Relaxed surfaces of ZrFeSi2 (Pbam)

Miller indices refer to the conventional cell with roughly a = 8.9 Å, b = 9.8 Å, c = 7.8 Å. A slab's termination, or an adsorbate's site, needn't be the most stable one. Unless it was free, the lattice is the bulk crystal's, which may come from another functional.

A (010) slab (24 Fe, 48 Si and 24 Zr atoms), relaxed in r2SCAN with the first 52 atoms held:
96
Lattice="7.8206 0 0 0 9.0699 0 0 0 34.1308" pbc="T T F"
Zr 1.936 1.57 11.944
Zr 5.884 1.57 11.944
Fe 1.922 4.535 12.391
Fe 5.898 4.535 12.391
Zr 1.935 7.502 12.867
Zr 5.886 7.502 12.867
Si 3.91 5.533 13.383
Si 0 5.661 13.419
Si 0 0.347 13.564
Si 3.91 0.348 13.608
Zr 0 2.999 14.156
Si 2.744 3.044 14.171
Si 5.076 3.044 14.171
Fe 1.955 5.294 14.822
Fe 5.865 5.294 14.822
Fe 1.955 0.759 14.872
Fe 5.865 0.759 14.872
Zr 0 7.534 15.538
Si 2.744 7.579 15.523
Si 5.076 7.579 15.523
Si 0 4.882 16.131
Si 3.91 4.883 16.086
Si 3.91 0.998 16.311
Si 0 1.126 16.275
Zr 1.935 2.967 16.827
Zr 5.886 2.967 16.827
Fe 1.922 0 17.303
Fe 5.898 0 17.303
Zr 1.936 6.105 17.751
Zr 5.884 6.105 17.751
Si 0 7.946 18.331
Si 3.91 8.07 18.296
Si 0 4.195 18.463
Si 3.91 4.192 18.505
Zr 0 1.547 19.066
Si 2.748 1.484 19.074
Si 5.073 1.484 19.074
Fe 1.957 8.305 19.746
Fe 5.864 8.305 19.746
Fe 1.957 3.77 19.752
Fe 5.864 3.77 19.752
Si 2.748 6.019 20.424
Si 5.073 6.019 20.424
Zr 0 6.082 20.432
Si 0 8.73 21.035
Si 3.91 8.727 20.993
Si 0 3.411 21.167
Si 3.91 3.535 21.202
Zr 1.936 1.57 21.747
Zr 5.884 1.57 21.747
Fe 1.922 4.535 22.194
Fe 5.898 4.535 22.194
Fe 2.052 9.036 7.766
Fe 5.769 9.036 7.766
Zr 1.902 5.946 8.035
Zr 5.919 5.946 8.035
Si 0 7.877 8.277
Si 3.91 7.768 8.524
Si 0 4.157 8.626
Si 3.91 4.199 8.871
Zr 0 1.469 9.165
Si 2.721 1.694 9.194
Si 5.1 1.694 9.194
Fe 1.934 3.816 9.952
Fe 5.887 3.816 9.951
Fe 1.955 8.232 9.972
Fe 5.866 8.232 9.972
Si 2.742 6.001 10.641
Si 5.078 6 10.641
Zr 0 6.107 10.614
Si 3.91 8.747 11.186
Si 0 8.753 11.228
Si 0 3.405 11.311
Si 3.91 3.521 11.404
Zr 1.928 7.495 22.667
Zr 5.894 7.495 22.667
Si 3.911 5.575 23.277
Si 0.001 5.678 23.272
Si 0.001 0.328 23.419
Si 3.911 0.265 23.467
Zr 0.001 3.01 23.953
Si 2.718 3.026 23.986
Si 5.104 3.025 23.985
Fe 1.962 0.759 24.71
Fe 5.861 0.76 24.71
Fe 1.933 5.275 24.701
Fe 5.89 5.273 24.7
Si 2.726 7.556 25.315
Si 5.102 7.558 25.319
Zr 0.004 7.509 25.401
Si 3.911 4.63 25.728
Si 3.911 1.32 25.842
Si 0 1.128 26.029
Si 0.001 4.836 26.062
Zr 1.862 2.976 26.567
Zr 5.96 2.977 26.566
